Relaxed crystal structures

Sr2NiNbO6 (Fm-3m), relaxed in r2SCAN:
{"group": "Fm-3m", "cell": {"a": 7.825}, "sites": [["Sr", "8c", 0.25, 0.25, 0.25], ["Ni", "4a", 0, 0, 0], ["Nb", "4b", 0.5, 0.5, 0.5], ["O", "24e", 0.2483, 0, 0]]}
